Relaxed crystal structures

LiPtCd2 (Fm-3m), relaxed in r2SCAN:
{"group": "Fm-3m", "cell": {"a": 6.49}, "sites": [["Pt", "4a", 0, 0, 0], ["Li", "4b", 0.5, 0.5, 0.5], ["Cd", "8c", 0.25, 0.25, 0.25]]}

PtCdSn (F-43m), relaxed in r2SCAN:
{"group": "F-43m", "cell": {"a": 6.385}, "sites": [["Cd", "4a", 0, 0, 0], ["Sn", "4b", 0.5, 0.5, 0.5], ["Pt", "4c", 0.25, 0.25, 0.25]]}

PtCdSn (F-43m), relaxed in BEEF-vdW:
{"group": "F-43m", "cell": {"a": 6.515}, "sites": [["Cd", "4a", 0, 0, 0], ["Sn", "4b", 0.5, 0.5, 0.5], ["Pt", "4c", 0.25, 0.25, 0.25]]}

Pt3CdIn5 (P3m1), relaxed in r2SCAN:
{"group": "P3m1", "cell": {"a": 4.525, "c": 11.089}, "sites": [["Pt", "1a", 0, 0, 0], ["Pt", "1c", "2/3", "1/3", 0.3408], ["Pt", "1b", "1/3", "2/3", 0.67], ["Cd", "1a", 0, 0, 0.2519], ["In", "1a", 0, 0, 0.7521], ["In", "1c", "2/3", "1/3", 0.5874], ["In", "1c", "2/3", "1/3", 0.0915], ["In", "1b", "1/3", "2/3", 0.921], ["In", "1b", "1/3", "2/3", 0.4174]]}

Li2PtCd (F-43m), relaxed in r2SCAN:
{"group": "F-43m", "cell": {"a": 6.322}, "sites": [["Cd", "4a", 0, 0, 0], ["Li", "4b", 0.5, 0.5, 0.5], ["Pt", "4c", 0.25, 0.25, 0.25], ["Li", "4d", 0.75, 0.75, 0.75]]}

MgPtCd2 (Fm-3m), relaxed in r2SCAN:
{"group": "Fm-3m", "cell": {"a": 6.606}, "sites": [["Pt", "4a", 0, 0, 0], ["Mg", "4b", 0.5, 0.5, 0.5], ["Cd", "8c", 0.25, 0.25, 0.25]]}

LiPt2Cd5 (R-3m), relaxed in r2SCAN:
{"group": "R-3m", "cell": {"a": 4.651, "c": 22.844}, "sites": [["Li", "3a", 0, 0, 0], ["Cd", "3b", 0, 0, 0.5], ["Pt", "6c", 0, 0, 0.2497], ["Cd", "6c", 0, 0, 0.121], ["Cd", "6c", 0, 0, 0.3718]]}

Li2Pt3Cd7 (P-3m1), relaxed in r2SCAN:
{"group": "P-3m1", "cell": {"a": 4.632, "c": 11.363}, "sites": [["Cd", "1a", 0, 0, 0], ["Cd", "2c", 0, 0, 0.2569], ["Pt", "1b", 0, 0, 0.5], ["Li", "2d", "1/3", "2/3", 0.6583], ["Cd", "2d", "1/3", "2/3", 0.9054], ["Pt", "2d", "1/3", "2/3", 0.165], ["Cd", "2d", "1/3", "2/3", 0.4147]]}

PtCdSn (R-3m), relaxed in r2SCAN:
{"group": "R-3m", "cell": {"a": 4.527, "c": 22.091}, "sites": [["Pt", "6c", 0, 0, 0.2574], ["Sn", "6c", 0, 0, 0.3808], ["Cd", "6c", 0, 0, 0.1301]]}

PtCdSn (P4/nmm), relaxed in r2SCAN:
{"group": "P4/nmm", "origin": 1, "cell": {"a": 4.584, "c": 6.278}, "sites": [["Sn", "2a", 0, 0, 0], ["Cd", "2b", 0, 0, 0.5], ["Pt", "2c", 0, 0.5, 0.2262]]}

PtCdSn (Pnma), relaxed in r2SCAN:
{"group": "Pnma", "cell": {"a": 6.891, "b": 4.008, "c": 8.843}, "sites": [["Cd", "4c", 0.0072, 0.25, 0.1774], ["Pt", "4c", 0.2954, 0.25, 0.8477], ["Sn", "4c", 0.1744, 0.25, 0.5538]]}
